Computed properties of Cs2MgCdAg2S4 (C222)

Cs2MgCdAg2S4 was built from CsMgAgS2 (Cmme; itself a constructed crystal) by replacing 50% of the Mg by Zn in an ordered pattern, then replacing Zn by Cd.

Method
HSE06: hybrid DFT (VASP), gave the structure
r2SCAN: meta-GGA DFT (VASP), relaxed for itself
SevenNet-0+D3(BJ): machine-learned potential, relaxed for itself
mBJ: DFT with a model potential (VASP), at the HSE06 geometry

Computing times, on virtual CPUs of a shared Intel Xeon server
Method | k-points | One run
HSE06 (VASP) | 2×2×2 | 3.6 min on 6 CPUs
r2SCAN (VASP) | 5×5×4 | 3.5 min on 12 CPUs
mBJ (VASP) | 5×5×4 | 5.1 min on 2 CPUs
MGGAC (VASP) | 5×5×4 | 12 min on 2 CPUs
HSEsol (VASP) | 3×3×3 | 3.3 min on 16 CPUs
SevenNet-0+D3(BJ) | n/a | under 1 s on 1 CPU
One run is the wall time to compute the 10-atom cell from scratch, at fixed geometry with those k-points, plus any analysis of its bands, orbitals and charges, which differs between methods. Semilocal runs correct the energies, forces and stresses of HSE06 (VASP) for a coarse k-mesh, and a single run's time leaves them out.

The formation energy's elemental references include the S8 molecule. Optical values are for the mean permittivity over polarisations, from direct transitions, broadened by 0.1 eV or more, and lack excitons, local fields and phonons. They have a k-mesh of their own (8×8×6), which can leave them a few per cent off. For HSE06 they come from its own bands, often on a coarser mesh. The onset of absorption is not the band gap. In tests on known crystals, it was typically 23% too low in PBEsol and 8% too low in r2SCAN, but 9% too high with the hybrid HSE06. In tests on transparent crystals, the index at 589 nm was typically 11% too high in PBEsol and 6% too high in r2SCAN, and 3 or 4% off with the hybrid HSE06. In tests on known crystals, the index and extinction at 193 nm were typically 0.1 off, and at times 0.6. A method whose gap is too narrow can find absorption in a crystal that is really transparent at that wavelength. The HSE06 k-mesh is coarse, which can put its gap about 0.1 eV off.

Structure
The crystal is orthorhombic (C222). Its primitive cell in POSCAR format:
Cs2MgCdAg2S4
1.0
3.1977 -7.2002 0
3.1977 7.2002 0
0 0 6.2815
Cd Mg S Ag Cs
1 1 4 2 2
Direct
0.25 0.25 0.5
0.75 0.75 0.5
0.8852 0.0907 0.7047
0.0907 0.8852 0.2953
0.6148 0.4093 0.7047
0.4093 0.6148 0.2953
0.9923 0.9923 0
0.5077 0.5077 0
0.75 0.25 0.2415
0.25 0.75 0.7585

Stability
At 0 K, SevenNet-0+D3(BJ) finds no imaginary vibration in a supercell of 80 atoms.

Properties
Property | HSE06 | r2SCAN | SevenNet-0+D3(BJ) | mBJ
Band gap (eV) | 3.28 | 2.68 | n/a | 3.02
Formation energy (eV/atom) | −0.959 | −1.037 | −0.915 | n/a
Volume per atom (Å³) | 28.93 | 28.18 | 26.99 | n/a
Onset of strong absorption (10 per μm), in eV | 4.17 | 3.58 | n/a | 4.12
Reflectance at 589 nm (%) | 12.9 | 15.6 | n/a | 12.4
Refractive index at 589 nm | 2.12 | 2.30 | n/a | 2.09
Extinction coefficient at 193 nm | 1.34 | 1.49 | n/a | 1.19

In HSE06 the valence edge is mainly Ag d and S p.